Relaxed point defects in Co2Si (Pnma)

Each is one defect in a periodic cell, named by the atoms that it adds and removes. Nearby atoms may have rearranged, and its site needn't be the most stable one. Unless it was free, the lattice is the bulk crystal's, which may come from another functional.

One interstitial He atom (Co48HeSi24, net moment 36.9 μB), relaxed in r2SCAN with the lattice free:
73
Lattice="0.0159 -11.1342 -0.0008 4.9005 -7.4302 -6.9906 -0.0188 14.8466 13.9829" pbc="T T T"
Co 4.083 -12.068 -3.91
Co 4.032 -8.344 -3.946
Co 4.063 -4.616 -3.929
Si 3.349 -6.451 -2.877
Si 3.438 -10.224 -2.764
Si 3.469 -13.911 -2.749
Co 2.28 -8.349 -1.965
Co 2.3 -12.062 -1.934
Co 2.271 -4.594 -1.948
Co 4.807 -8.585 -1.655
Co 4.746 -12.067 -1.513
Co 4.72 -4.691 -1.493
He 4.297 -7.196 -0.849
Si 1.033 -10.211 -0.73
Si 0.848 -6.49 -0.703
Si 1.002 -2.76 -0.718
Co 3.321 -10.176 -0.401
Co 3.011 -6.383 -0.426
Co 3.294 -2.785 -0.425
Co 1.581 -8.349 0.447
Co 1.563 -4.608 0.473
Co 1.615 -0.918 0.463
Si 3.902 -0.928 0.744
Si 3.89 -4.624 0.767
Si 3.799 -8.408 0.95
Co 0.174 0.924 1.549
Co 0.193 -6.491 1.599
Co 0.185 -2.758 1.565
Co 2.645 -6.509 1.99
Co 2.631 -2.783 1.967
Co 2.611 0.911 2.008
Si 1.485 -4.666 2.775
Si 1.435 -0.931 2.788
Si 1.45 2.776 2.779
Co 4.067 -4.643 3.066
Co 4.066 -0.93 3.065
Co 4.073 2.777 3.144
Co 0.883 -2.828 3.92
Co 0.797 0.93 3.949
Co 0.861 -6.506 3.972
Si 3.473 -6.479 4.249
Si 3.453 -2.797 4.223
Si 3.453 0.921 4.26
Co 2.306 -0.935 5.025
Co 2.282 2.806 5.039
Co 2.293 -4.648 5.057
Co 4.729 -0.964 5.441
Co 4.743 -4.644 5.459
Co 4.724 2.823 5.483
Si 1.309 0.982 6.173
Si 1.055 -2.839 6.302
Si 0.982 4.626 6.283
Co 3.325 -2.791 6.545
Co 3.43 0.934 6.597
Co 3.288 4.637 6.57
Co 1.596 -0.913 7.396
Co 1.631 2.792 7.454
Co 1.615 6.467 7.458
Si 3.901 -0.943 7.749
Si 3.911 6.49 7.72
Si 3.921 2.803 7.772
Co 0.174 0.919 8.512
Co 0.176 4.643 8.546
Co 0.174 8.341 8.562
Co 2.599 8.368 8.905
Co 2.622 0.928 8.959
Co 2.622 4.632 8.962
Si 1.449 10.213 9.743
Si 1.46 2.784 9.765
Si 1.454 6.498 9.768
Co 0.855 0.939 10.922
Co 0.85 4.631 10.932
Co 0.86 8.362 10.945
